Relaxed structures from a DFT study of Rh on Mo's site in free-standing monolayer 2H-MoSe2

They can include metastable forms and reference structures, such as a clean host or a free molecule. Learned potentials proposed many of the starting structures, and made any amorphous part.

A slab (Mo35RhSe72, net moment 1 μB), relaxed in HSE06:
108
Lattice="19.6876 0 0 -9.8438 17.05 0 0 0 19" pbc="T T F"
Se 3.349 1.932 7.834
Se 9.854 1.898 7.849
Se 13.123 1.895 7.849
Se -1.627 4.735 7.826
Se 1.645 4.73 7.832
Se 3.279 7.576 7.848
Se 6.569 7.588 7.849
Se 13.127 7.584 7.849
Se -1.647 10.416 7.849
Se 1.628 10.411 7.849
Se 4.907 10.408 7.849
Se 8.202 10.426 7.849
Se 3.251 13.244 7.845
Se 6.52 13.233 7.847
Se -6.559 13.279 7.839
Se -0.012 13.254 7.849
Se 8.072 16.039 7.818
Se -4.899 16.108 7.826
Se -1.635 16.102 7.847
Se 1.623 16.097 7.848
Se 4.864 16.077 7.841
Se 6.594 1.9 7.853
Se 16.402 1.877 7.859
Se 8.215 4.746 7.85
Se 11.492 4.742 7.852
Se 14.772 4.737 7.854
Se 4.938 4.761 7.853
Se -3.282 7.575 7.853
Se -0.001 7.567 7.857
Se 9.849 7.587 7.851
Se -4.926 10.426 7.852
Se 11.483 10.433 7.854
Se -3.287 13.265 7.856
Se 9.84 13.281 7.857
Se -8.233 16.184 7.938
Se 0.03 1.751 7.97
Mo 9.841 0.001 9.501
Mo 3.394 0.078 9.501
Mo 11.491 2.844 9.501
Mo 14.762 2.839 9.5
Mo -1.656 2.887 9.5
Mo 1.752 2.869 9.5
Mo 4.963 2.867 9.501
Mo 8.225 2.851 9.501
Mo -3.267 5.677 9.501
Mo 0.002 5.662 9.501
Mo 3.275 5.691 9.501
Mo 6.578 5.701 9.501
Mo 9.853 5.692 9.501
Mo 13.131 5.69 9.501
Mo -4.924 8.529 9.501
Mo -1.644 8.524 9.501
Mo 1.641 8.521 9.501
Mo 4.918 8.522 9.5
Mo 8.208 8.536 9.5
Mo 11.488 8.534 9.501
Mo -6.564 11.386 9.501
Mo -3.284 11.366 9.501
Mo -0.01 11.361 9.501
Mo 3.266 11.357 9.5
Mo 6.547 11.352 9.5
Mo 9.836 11.38 9.5
Mo -8.179 14.211 9.5
Mo -4.93 14.224 9.501
Mo -1.641 14.212 9.501
Mo 1.624 14.201 9.5
Mo 4.881 14.189 9.5
Mo 8.148 14.187 9.5
Rh 9.643 16.827 9.5
Mo -3.266 17.042 9.501
Mo 3.258 17.045 9.5
Mo 6.485 17.016 9.5
Se 0.03 1.751 11.031
Se 6.593 1.9 11.148
Se 16.403 1.876 11.141
Se 11.492 4.742 11.15
Se 14.772 4.736 11.148
Se 4.938 4.761 11.148
Se -3.282 7.575 11.149
Se 0 7.567 11.144
Se -4.927 10.426 11.15
Se 11.482 10.433 11.147
Se -3.287 13.265 11.146
Se 9.84 13.281 11.143
Se -8.234 16.184 11.062
Se 3.349 1.932 11.168
Se 9.854 1.898 11.153
Se 13.123 1.895 11.152
Se -1.627 4.735 11.175
Se 1.645 4.73 11.169
Se 8.215 4.746 11.151
Se 3.279 7.576 11.153
Se 6.569 7.589 11.152
Se 9.849 7.587 11.15
Se 13.127 7.584 11.152
Se -1.647 10.416 11.153
Se 1.628 10.411 11.152
Se 4.908 10.409 11.152
Se 8.202 10.426 11.152
Se 3.252 13.244 11.155
Se 6.52 13.233 11.153
Se -6.56 13.279 11.162
Se -0.012 13.254 11.153
Se 8.072 16.039 11.182
Se -4.899 16.108 11.176
Se -1.635 16.102 11.155
Se 1.623 16.097 11.153
Se 4.864 16.077 11.159

A slab (Mo35RhSe72, charge -1), relaxed in HSE06:
108
Lattice="19.6876 0 0 -9.8438 17.05 0 0 0 19" pbc="T T F"
Se 7.956 16.052 7.611
Se 13.079 1.907 7.84
Se 16.349 1.959 7.802
Se 3.256 13.247 7.835
Se 6.529 13.257 7.806
Se 1.612 16.096 7.846
Se 4.834 16.107 7.787
Se 6.554 1.893 7.904
Se 9.821 1.9 7.869
Se -1.641 4.725 7.865
Se 1.625 4.673 7.901
Se 4.912 4.714 7.9
Se 8.189 4.744 7.877
Se 11.465 4.758 7.856
Se 14.746 4.773 7.852
Se 0.003 7.546 7.881
Se -3.278 7.577 7.86
Se 3.276 7.551 7.879
Se 6.559 7.583 7.868
Se 9.838 7.601 7.86
Se 13.116 7.604 7.858
Se -4.904 10.421 7.867
Se -1.63 10.403 7.868
Se 1.639 10.398 7.862
Se 4.916 10.413 7.853
Se 8.214 10.453 7.851
Se 11.49 10.456 7.859
Se -3.25 13.248 7.882
Se 0.001 13.245 7.864
Se -6.507 13.267 7.907
Se 9.884 13.348 7.858
Se -4.852 16.087 7.914
Se -1.625 16.094 7.882
Se 3.271 1.853 7.972
Se -8.083 16.098 7.971
Se -0.074 1.694 8.061
Mo 16.298 0.066 9.388
Mo 8.156 14.278 9.398
Mo 8.2 2.851 9.533
Mo 11.461 2.86 9.503
Mo 14.717 2.864 9.482
Mo 17.924 2.859 9.528
Mo -3.284 5.693 9.512
Mo -0.004 5.656 9.537
Mo 3.27 5.667 9.541
Mo 6.557 5.696 9.529
Mo 9.835 5.706 9.512
Mo 13.106 5.71 9.503
Mo -4.918 8.528 9.511
Mo -1.64 8.513 9.519
Mo 1.641 8.513 9.522
Mo 4.92 8.528 9.515
Mo 8.202 8.553 9.506
Mo 11.477 8.557 9.507
Mo -6.542 11.357 9.523
Mo -3.259 11.352 9.525
Mo 0.01 11.351 9.516
Mo 3.277 11.363 9.501
Mo 6.556 11.383 9.49
Mo 9.851 11.421 9.497
Mo -1.614 14.193 9.532
Mo 1.638 14.203 9.503
Mo 4.899 14.216 9.456
Mo 0.008 17.048 9.52
Mo 3.238 17.047 9.486
Mo 1.606 2.835 9.594
Mo 4.933 2.837 9.572
Mo -8.119 14.239 9.569
Mo -4.85 14.191 9.561
Mo -6.438 16.977 9.63
Mo -3.229 17.044 9.556
Rh 0.559 0.048 9.784
Se 8.294 16.259 10.888
Se 13.096 1.9 11.139
Se 16.318 1.878 11.131
Se 14.741 4.748 11.145
Se 8.207 10.466 11.143
Se 3.294 13.268 11.139
Se 6.571 13.319 11.096
Se 9.793 13.353 11.119
Se 4.918 16.118 11.103
Se -0.056 1.905 11.224
Se 3.299 1.894 11.231
Se 6.591 1.9 11.204
Se 9.85 1.902 11.168
Se -1.673 4.733 11.19
Se 1.63 4.739 11.211
Se 4.926 4.751 11.194
Se 8.206 4.757 11.172
Se 11.475 4.755 11.155
Se -3.287 7.574 11.165
Se -0.002 7.564 11.171
Se 3.283 7.579 11.173
Se 6.568 7.604 11.165
Se 9.838 7.607 11.157
Se 13.113 7.597 11.155
Se -4.906 10.403 11.171
Se -1.622 10.4 11.172
Se 1.653 10.413 11.164
Se 4.928 10.438 11.151
Se 11.469 10.453 11.158
Se -6.502 13.214 11.193
Se -3.225 13.225 11.197
Se 0.029 13.244 11.169
Se -4.779 16.059 11.249
Se -1.586 16.088 11.19
Se 1.649 16.095 11.161
Se -7.934 15.972 11.389

A slab (Mo35RhSe72, charge -1), relaxed in HSE06:
108
Lattice="19.6876 0 0 -9.8438 17.05 0 0 0 19" pbc="T T F"
Se 3.328 1.934 7.84
Se 9.858 1.887 7.85
Se -1.627 4.76 7.841
Se 1.66 4.794 7.822
Se 3.282 7.596 7.846
Se 6.565 7.574 7.849
Se -1.651 10.428 7.848
Se 1.627 10.424 7.847
Se 4.904 10.406 7.846
Se 6.519 13.212 7.822
Se 9.831 13.198 7.841
Se -6.586 13.277 7.834
Se -0.016 13.262 7.848
Se -4.95 16.112 7.835
Se -1.65 16.101 7.85
Se 1.633 16.094 7.85
Se 4.905 16.075 7.841
Se 6.585 1.889 7.853
Se 13.144 1.88 7.853
Se 16.443 1.87 7.864
Se 0.065 1.961 7.883
Se 8.215 4.731 7.852
Se 11.5 4.724 7.852
Se 14.785 4.722 7.853
Se 4.936 4.755 7.854
Se -3.279 7.584 7.85
Se -0.001 7.595 7.852
Se 9.852 7.566 7.852
Se 13.137 7.565 7.85
Se -4.927 10.424 7.85
Se 8.192 10.395 7.854
Se 11.498 10.399 7.854
Se 3.263 13.249 7.852
Se -3.306 13.273 7.86
Se 8.173 16.009 7.881
Se -8.39 16.208 8.006
Mo 3.331 0.077 9.5
Rh 19.389 0.169 9.5
Mo 8.224 2.836 9.5
Mo 11.502 2.829 9.5
Mo 14.79 2.824 9.5
Mo -1.609 2.893 9.5
Mo 4.956 2.856 9.5
Mo 1.77 2.954 9.5
Mo -3.269 5.69 9.5
Mo 0.011 5.702 9.5
Mo 3.282 5.718 9.5
Mo 6.577 5.687 9.5
Mo 9.857 5.673 9.5
Mo 13.142 5.67 9.5
Mo -4.92 8.526 9.5
Mo -1.645 8.537 9.5
Mo 1.641 8.538 9.5
Mo 4.919 8.524 9.5
Mo 8.204 8.507 9.5
Mo 11.497 8.506 9.5
Mo 6.531 11.345 9.5
Mo 9.846 11.326 9.5
Mo -6.557 11.377 9.5
Mo -3.291 11.369 9.5
Mo -0.012 11.371 9.5
Mo 3.267 11.356 9.5
Mo 8.168 14.036 9.5
Mo 11.443 14.124 9.5
Mo -4.959 14.227 9.5
Mo -1.65 14.212 9.5
Mo 1.625 14.202 9.5
Mo 4.908 14.186 9.5
Mo -3.29 17.037 9.5
Mo -0.002 17.043 9.5
Mo 3.279 17.031 9.5
Mo 6.53 16.993 9.5
Se -8.39 16.208 10.993
Se 6.585 1.889 11.147
Se 9.858 1.887 11.15
Se 13.144 1.88 11.146
Se 16.443 1.87 11.136
Se 0.065 1.961 11.117
Se 8.215 4.731 11.148
Se 11.5 4.724 11.148
Se 14.785 4.721 11.146
Se 4.936 4.754 11.146
Se -3.279 7.584 11.15
Se -0.001 7.595 11.148
Se 9.852 7.566 11.148
Se 13.137 7.565 11.15
Se -4.927 10.424 11.15
Se 8.192 10.395 11.146
Se 11.498 10.399 11.146
Se 3.263 13.249 11.148
Se -3.306 13.273 11.14
Se 8.173 16.009 11.118
Se -1.65 16.101 11.15
Se 1.633 16.094 11.15
Se 3.328 1.934 11.16
Se -1.627 4.76 11.158
Se 1.66 4.794 11.178
Se 3.282 7.596 11.155
Se 6.565 7.574 11.151
Se -1.651 10.428 11.152
Se 1.627 10.424 11.153
Se 4.904 10.406 11.155
Se 6.519 13.212 11.178
Se 9.831 13.199 11.159
Se -6.586 13.277 11.165
Se -0.016 13.262 11.152
Se -4.95 16.112 11.165
Se 4.905 16.075 11.158

A slab (Mo35RhSe72, charge -2, net moment 1 μB), relaxed in HSE06:
108
Lattice="19.6876 0 0 -9.8438 17.05 0 0 0 19" pbc="T T F"
Se -1.633 4.782 7.811
Se 1.629 4.784 7.81
Se -3.281 7.59 7.848
Se 3.278 7.589 7.848
Se -4.914 10.416 7.847
Se -1.637 10.421 7.845
Se 1.634 10.42 7.845
Se 4.911 10.414 7.848
Se -6.534 13.249 7.845
Se -3.262 13.246 7.849
Se 6.525 13.244 7.83
Se 0 13.253 7.845
Se -4.856 16.067 7.811
Se -1.624 16.093 7.848
Se 1.629 16.092 7.847
Se 4.867 16.067 7.811
Se 3.277 1.89 7.871
Se 6.565 1.888 7.854
Se 9.844 1.891 7.85
Se 13.123 1.886 7.855
Se 16.407 1.887 7.87
Se 4.912 4.74 7.857
Se 8.2 4.734 7.854
Se 11.488 4.733 7.854
Se 14.774 4.74 7.857
Se -0.002 7.596 7.853
Se 6.559 7.578 7.851
Se 9.843 7.578 7.853
Se 13.126 7.578 7.851
Se 8.196 10.421 7.855
Se 11.488 10.421 7.854
Se 3.261 13.246 7.85
Se 9.847 13.264 7.858
Se -8.134 16.092 7.877
Se 8.162 16.093 7.892
Se -0.005 1.797 7.989
Mo 4.932 2.844 9.5
Mo 8.207 2.836 9.5
Mo 11.481 2.836 9.5
Mo 14.755 2.844 9.5
Mo -1.683 2.966 9.5
Mo 1.675 2.969 9.5
Mo -3.264 5.707 9.5
Mo -0.002 5.706 9.5
Mo 3.262 5.706 9.5
Mo 6.558 5.687 9.5
Mo 9.844 5.682 9.499
Mo 13.128 5.687 9.5
Mo -4.921 8.529 9.5
Mo -1.644 8.54 9.5
Mo 1.64 8.539 9.5
Mo 4.917 8.527 9.499
Mo 8.199 8.524 9.499
Mo 11.487 8.524 9.499
Mo -6.543 11.362 9.5
Mo -3.271 11.357 9.5
Mo -0.001 11.365 9.499
Mo 3.268 11.356 9.499
Mo 6.538 11.363 9.5
Mo 9.842 11.363 9.5
Mo 8.144 14.127 9.5
Mo -8.164 14.159 9.5
Mo -4.889 14.197 9.5
Mo -1.627 14.198 9.5
Mo 1.626 14.199 9.499
Mo 4.892 14.195 9.5
Rh 9.877 16.853 9.501
Mo -6.409 17.011 9.5
Mo -3.257 17.028 9.5
Mo 0.002 17.044 9.5
Mo 3.263 17.024 9.5
Mo 6.415 17.014 9.5
Se -0.005 1.796 11.012
Se 3.277 1.89 11.13
Se 6.566 1.888 11.146
Se 9.844 1.891 11.149
Se 13.122 1.886 11.145
Se 16.407 1.888 11.13
Se 4.913 4.74 11.143
Se 8.2 4.734 11.145
Se 11.487 4.733 11.145
Se 14.774 4.74 11.143
Se -0.002 7.596 11.147
Se 6.559 7.578 11.148
Se 9.843 7.578 11.146
Se 13.126 7.578 11.148
Se 8.196 10.421 11.144
Se 11.487 10.421 11.145
Se 3.261 13.246 11.149
Se 9.847 13.263 11.142
Se -8.134 16.092 11.123
Se 8.162 16.093 11.108
Se -1.633 4.783 11.189
Se 1.63 4.784 11.19
Se -3.282 7.591 11.151
Se 3.278 7.589 11.151
Se -4.914 10.416 11.152
Se -1.637 10.421 11.154
Se 1.634 10.42 11.154
Se 4.91 10.414 11.151
Se -6.534 13.249 11.155
Se -3.262 13.246 11.15
Se 6.525 13.244 11.169
Se 0 13.252 11.154
Se -4.856 16.067 11.189
Se -1.624 16.093 11.152
Se 1.629 16.092 11.152
Se 4.867 16.067 11.188

A slab (Mo35RhSe72, charge +2, net moment 1 μB), relaxed in rev-vdW-DF2:
108
Lattice="19.8217 0 0 -9.9108 17.1661 0 0 0 19" pbc="T T F"
Se 3.306 1.899 7.825
Se 6.611 1.91 7.822
Se 9.903 1.913 7.822
Se 13.19 1.917 7.824
Se 16.47 1.935 7.812
Se -1.66 4.78 7.804
Se 1.642 4.753 7.821
Se 4.957 4.763 7.826
Se 8.255 4.772 7.824
Se 11.551 4.776 7.824
Se 14.846 4.785 7.824
Se -3.307 7.626 7.826
Se 0.003 7.62 7.83
Se 3.308 7.618 7.829
Se 6.609 7.628 7.823
Se 9.906 7.631 7.824
Se 13.206 7.634 7.823
Se -4.949 10.481 7.826
Se -1.644 10.483 7.826
Se 1.661 10.485 7.827
Se 4.967 10.492 7.828
Se 8.264 10.492 7.826
Se 11.563 10.486 7.822
Se -6.575 13.328 7.819
Se -3.285 13.341 7.824
Se 0.01 13.348 7.826
Se 3.312 13.354 7.83
Se 6.615 13.368 7.82
Se 9.919 13.354 7.824
Se -8.184 16.169 7.821
Se -4.919 16.197 7.819
Se -1.641 16.212 7.826
Se 1.652 16.217 7.826
Se 4.941 16.214 7.803
Se -0.039 1.858 7.891
Se 8.281 16.271 7.89
Mo 6.618 0.005 9.5
Mo 9.913 0.008 9.5
Mo 13.216 0.006 9.5
Mo 16.439 0.049 9.5
Mo 1.652 2.853 9.5
Mo 4.956 2.852 9.501
Mo 8.254 2.864 9.5
Mo 11.547 2.868 9.5
Mo 14.835 2.879 9.5
Mo 18.088 2.904 9.5
Mo -0.008 5.701 9.501
Mo 3.299 5.702 9.501
Mo 6.605 5.722 9.5
Mo 9.903 5.726 9.5
Mo 13.2 5.732 9.5
Mo 16.514 5.717 9.5
Mo -1.653 8.575 9.501
Mo 1.658 8.575 9.501
Mo 4.963 8.578 9.5
Mo 8.258 8.585 9.5
Mo 11.558 8.586 9.5
Mo 14.861 8.578 9.5
Mo -3.297 11.437 9.5
Mo 0.009 11.439 9.5
Mo 3.314 11.443 9.5
Mo 9.919 11.448 9.5
Mo 13.216 11.433 9.5
Mo 6.622 11.458 9.5
Mo -8.222 14.287 9.5
Mo -4.936 14.294 9.5
Mo -1.642 14.303 9.5
Mo 1.658 14.31 9.5
Mo 4.969 14.322 9.5
Mo 8.266 14.309 9.5
Rh -9.753 17.074 9.501
Mo -6.573 17.143 9.5
Se -0.04 1.858 11.11
Se 8.281 16.271 11.11
Se 3.306 1.899 11.176
Se 6.611 1.91 11.178
Se 9.903 1.912 11.178
Se 13.19 1.917 11.176
Se 16.47 1.935 11.188
Se -1.66 4.78 11.197
Se 1.641 4.753 11.18
Se 4.957 4.763 11.175
Se 8.255 4.771 11.176
Se 11.551 4.775 11.176
Se 14.846 4.785 11.176
Se -3.307 7.626 11.174
Se 0.003 7.62 11.171
Se 3.308 7.618 11.172
Se 6.609 7.628 11.178
Se 9.906 7.631 11.176
Se 13.206 7.633 11.178
Se -4.949 10.481 11.175
Se -1.644 10.483 11.175
Se 1.661 10.485 11.174
Se 4.967 10.492 11.172
Se 8.264 10.492 11.174
Se 11.563 10.486 11.178
Se -6.576 13.328 11.181
Se -3.285 13.341 11.177
Se 0.011 13.348 11.174
Se 3.312 13.354 11.17
Se 6.615 13.368 11.179
Se 9.919 13.354 11.176
Se -8.184 16.169 11.179
Se -4.919 16.197 11.181
Se -1.641 16.212 11.175
Se 1.652 16.217 11.174
Se 4.941 16.214 11.196

A slab (Mo35RhSe72, charge +1, net moment 2 μB), relaxed in rev-vdW-DF2:
108
Lattice="19.8217 0 0 -9.9108 17.1661 0 0 0 19" pbc="T T F"
Se 3.333 1.917 7.82
Se 6.621 1.913 7.826
Se 9.91 1.912 7.824
Se 13.2 1.913 7.825
Se 16.489 1.916 7.818
Se -1.648 4.764 7.809
Se 1.648 4.764 7.81
Se 4.963 4.777 7.828
Se 8.262 4.775 7.827
Se 11.559 4.775 7.826
Se 14.858 4.777 7.826
Se -3.306 7.624 7.827
Se 0 7.62 7.831
Se 3.305 7.623 7.828
Se 6.611 7.634 7.826
Se 9.91 7.635 7.827
Se 13.21 7.635 7.824
Se -4.955 10.488 7.827
Se -1.651 10.484 7.826
Se 1.651 10.484 7.826
Se 4.955 10.487 7.828
Se 8.26 10.495 7.827
Se 11.561 10.496 7.827
Se -6.59 13.349 7.82
Se -3.295 13.346 7.827
Se 0 13.347 7.825
Se 3.294 13.345 7.827
Se 6.59 13.348 7.82
Se 9.911 13.364 7.831
Se -8.215 16.217 7.85
Se -4.924 16.202 7.809
Se -1.645 16.213 7.826
Se 1.644 16.213 7.825
Se 4.923 16.201 7.808
Se 8.213 16.215 7.847
Se 0 1.815 7.914
Mo 3.387 0.022 9.501
Mo 6.616 0 9.501
Mo 9.911 0.005 9.5
Mo 13.206 0 9.499
Mo 16.435 0.021 9.499
Mo 1.705 2.885 9.5
Mo 4.973 2.87 9.501
Mo 8.265 2.867 9.501
Mo 11.556 2.866 9.499
Mo 14.848 2.87 9.498
Mo 18.117 2.886 9.498
Mo -3.299 5.714 9.499
Mo 0 5.701 9.499
Mo 3.298 5.714 9.5
Mo 6.612 5.73 9.501
Mo 9.911 5.729 9.5
Mo 13.209 5.73 9.499
Mo -1.655 8.577 9.499
Mo 1.654 8.577 9.5
Mo 4.958 8.58 9.501
Mo 8.26 8.589 9.501
Mo 11.561 8.589 9.501
Mo 14.863 8.581 9.5
Mo -6.608 11.447 9.501
Mo -3.302 11.439 9.5
Mo 0 11.439 9.5
Mo 3.301 11.439 9.5
Mo 6.607 11.446 9.501
Mo 9.91 11.453 9.501
Mo -8.231 14.299 9.5
Mo -4.946 14.306 9.501
Mo -1.647 14.305 9.5
Mo 1.647 14.305 9.499
Mo 4.945 14.306 9.5
Mo 8.231 14.299 9.5
Rh 9.908 16.998 9.5
Se -0.001 1.816 11.084
Se 3.332 1.917 11.181
Se 6.621 1.912 11.175
Se 9.911 1.912 11.176
Se 13.201 1.912 11.173
Se 16.489 1.917 11.179
Se -1.649 4.764 11.189
Se 1.647 4.764 11.19
Se 4.963 4.777 11.174
Se 8.262 4.775 11.175
Se 11.56 4.774 11.174
Se 14.858 4.777 11.172
Se -3.305 7.623 11.172
Se -0.001 7.62 11.168
Se 3.304 7.623 11.173
Se 6.61 7.634 11.176
Se 9.911 7.635 11.175
Se 13.211 7.634 11.175
Se -4.955 10.488 11.173
Se -1.651 10.484 11.174
Se 1.65 10.484 11.174
Se 4.954 10.488 11.173
Se 8.26 10.495 11.175
Se 11.561 10.495 11.174
Se -6.59 13.349 11.181
Se -3.295 13.346 11.173
Se 0 13.347 11.174
Se 3.294 13.346 11.173
Se 6.59 13.349 11.18
Se 9.91 13.365 11.17
Se -8.216 16.218 11.15
Se -4.924 16.202 11.192
Se -1.644 16.213 11.174
Se 1.645 16.213 11.173
Se 4.923 16.202 11.19
Se 8.213 16.216 11.152

A slab (Mo35RhSe72, net moment 1 μB), relaxed in rev-vdW-DF2:
108
Lattice="19.8217 0 0 -9.9108 17.1661 0 0 0 19" pbc="T T F"
Se 3.369 1.946 7.807
Se 6.635 1.912 7.831
Se 9.921 1.909 7.827
Se 13.216 1.906 7.825
Se 16.526 1.898 7.834
Se -1.636 4.764 7.811
Se 1.659 4.769 7.805
Se 4.972 4.791 7.831
Se 8.27 4.776 7.828
Se 11.571 4.772 7.829
Se 14.874 4.764 7.833
Se -3.302 7.624 7.83
Se 0.001 7.62 7.835
Se 3.304 7.629 7.825
Se 6.613 7.638 7.827
Se 9.917 7.636 7.829
Se 13.218 7.632 7.827
Se -4.96 10.495 7.83
Se -1.658 10.487 7.826
Se 1.641 10.483 7.826
Se 4.944 10.482 7.827
Se 8.258 10.493 7.825
Se 11.563 10.501 7.832
Se -0.012 13.347 7.827
Se 3.276 13.337 7.821
Se 6.568 13.327 7.824
Se -6.604 13.369 7.81
Se -3.311 13.358 7.835
Se 9.905 13.364 7.834
Se 8.135 16.141 7.776
Se -4.951 16.22 7.806
Se -1.653 16.214 7.826
Se 1.638 16.208 7.827
Se 4.915 16.192 7.825
Se 0.04 1.808 7.932
Se -8.326 16.297 7.931
Mo 9.908 0.001 9.501
Mo 13.197 -0.001 9.5
Mo 3.397 0.087 9.501
Mo -1.659 2.891 9.501
Mo 1.773 2.9 9.501
Mo 4.993 2.883 9.501
Mo 8.28 2.868 9.501
Mo 11.572 2.862 9.501
Mo 14.868 2.851 9.501
Mo -3.286 5.713 9.501
Mo 0.007 5.701 9.501
Mo 3.297 5.73 9.501
Mo 6.623 5.737 9.501
Mo 9.92 5.728 9.501
Mo 13.221 5.725 9.501
Mo -4.956 8.583 9.501
Mo -1.654 8.581 9.501
Mo 1.654 8.58 9.5
Mo 4.954 8.581 9.5
Mo 8.263 8.592 9.5
Mo 11.568 8.589 9.501
Mo -3.307 11.444 9.501
Mo -0.009 11.44 9.5
Mo 3.29 11.437 9.5
Mo 6.597 11.431 9.5
Mo -6.607 11.465 9.501
Mo 9.902 11.452 9.5
Mo -8.238 14.285 9.5
Mo -4.97 14.323 9.501
Mo -1.654 14.31 9.501
Mo 1.638 14.298 9.5
Mo 4.92 14.285 9.5
Mo 8.211 14.279 9.5
Rh 9.654 17.018 9.501
Mo 6.562 17.139 9.5
Mo -3.3 17.158 9.501
Se 0.04 1.808 11.07
Se -8.326 16.297 11.071
Se 3.37 1.946 11.196
Se 6.635 1.912 11.171
Se 9.921 1.909 11.174
Se 13.216 1.906 11.176
Se 16.525 1.897 11.167
Se -1.636 4.764 11.191
Se 1.659 4.769 11.197
Se 4.972 4.792 11.171
Se 8.27 4.776 11.173
Se 11.571 4.772 11.172
Se 14.874 4.764 11.169
Se -3.302 7.625 11.171
Se 0.001 7.621 11.166
Se 3.304 7.629 11.175
Se 6.613 7.638 11.174
Se 9.917 7.636 11.172
Se 13.218 7.632 11.175
Se -4.96 10.496 11.171
Se -1.658 10.487 11.175
Se 1.641 10.484 11.174
Se 4.944 10.482 11.173
Se 8.258 10.493 11.175
Se 11.562 10.501 11.168
Se -0.011 13.347 11.174
Se 3.277 13.336 11.179
Se 6.568 13.327 11.176
Se -6.604 13.369 11.191
Se -3.311 13.358 11.166
Se 9.904 13.364 11.166
Se 8.136 16.141 11.224
Se -4.951 16.22 11.196
Se -1.652 16.214 11.176
Se 1.639 16.208 11.174
Se 4.915 16.192 11.176

A slab (Mo35RhSe72, charge -1), relaxed in rev-vdW-DF2:
108
Lattice="19.8217 0 0 -9.9108 17.1661 0 0 0 19" pbc="T T F"
Se 3.355 1.925 7.817
Se 6.627 1.909 7.831
Se 9.91 1.909 7.827
Se 13.193 1.909 7.831
Se 16.465 1.925 7.817
Se -1.646 4.744 7.809
Se 1.645 4.744 7.808
Se 4.962 4.786 7.83
Se 8.261 4.778 7.83
Se 11.56 4.778 7.83
Se 14.859 4.786 7.83
Se -3.3 7.622 7.828
Se 0 7.606 7.837
Se 3.3 7.622 7.828
Se 6.609 7.643 7.828
Se 9.911 7.645 7.83
Se 13.213 7.643 7.828
Se -4.948 10.49 7.827
Se -1.648 10.479 7.826
Se 1.647 10.479 7.826
Se 4.948 10.49 7.828
Se 8.259 10.511 7.831
Se 11.562 10.511 7.831
Se -3.288 13.342 7.83
Se 0 13.339 7.825
Se 3.288 13.342 7.83
Se -6.581 13.353 7.82
Se 6.58 13.353 7.82
Se 9.91 13.391 7.841
Se -4.901 16.198 7.796
Se -1.638 16.205 7.824
Se 1.637 16.205 7.824
Se 4.9 16.197 7.796
Se -8.169 16.231 7.851
Se 8.167 16.232 7.852
Se -0.001 1.71 7.98
Mo 3.462 0.049 9.5
Mo 16.357 0.049 9.5
Mo 1.739 2.876 9.499
Mo 4.982 2.879 9.5
Mo 8.27 2.868 9.5
Mo 11.551 2.868 9.5
Mo 14.838 2.88 9.5
Mo 18.08 2.876 9.5
Mo -3.287 5.719 9.5
Mo 0 5.684 9.5
Mo 3.286 5.719 9.5
Mo 6.613 5.739 9.5
Mo 9.911 5.735 9.5
Mo 13.209 5.74 9.5
Mo -4.952 8.585 9.5
Mo -1.652 8.576 9.5
Mo 1.652 8.576 9.5
Mo 4.951 8.585 9.5
Mo 8.259 8.602 9.5
Mo 11.563 8.602 9.5
Mo -3.294 11.436 9.5
Mo 0 11.434 9.5
Mo 3.294 11.435 9.5
Mo -6.595 11.451 9.5
Mo 6.595 11.451 9.5
Mo 9.911 11.47 9.5
Mo -8.205 14.307 9.5
Mo -4.934 14.308 9.5
Mo -1.64 14.299 9.5
Mo 1.639 14.299 9.5
Mo 4.933 14.308 9.5
Mo 8.204 14.307 9.5
Rh 9.91 16.825 9.5
Mo -3.282 17.149 9.5
Mo 3.281 17.148 9.5
Mo -0.001 17.164 9.5
Se -0.001 1.71 11.019
Se -8.17 16.231 11.148
Se 8.168 16.232 11.148
Se 3.355 1.925 11.182
Se 6.627 1.909 11.169
Se 9.91 1.909 11.173
Se 13.193 1.909 11.169
Se 16.465 1.925 11.183
Se -1.645 4.744 11.19
Se 1.645 4.744 11.191
Se 4.962 4.786 11.169
Se 8.261 4.778 11.17
Se 11.56 4.778 11.17
Se 14.859 4.786 11.169
Se -3.3 7.622 11.172
Se 0 7.606 11.162
Se 3.3 7.622 11.171
Se 6.609 7.643 11.172
Se 9.911 7.645 11.17
Se 13.213 7.643 11.172
Se -4.948 10.489 11.172
Se -1.648 10.479 11.174
Se 1.647 10.479 11.174
Se 4.948 10.489 11.172
Se 8.259 10.511 11.169
Se 11.562 10.511 11.169
Se -3.288 13.342 11.17
Se 0 13.339 11.175
Se 3.288 13.342 11.17
Se -6.581 13.353 11.18
Se 6.581 13.353 11.18
Se 9.911 13.391 11.159
Se -4.901 16.198 11.204
Se -1.638 16.206 11.176
Se 1.636 16.205 11.176
Se 4.9 16.197 11.204
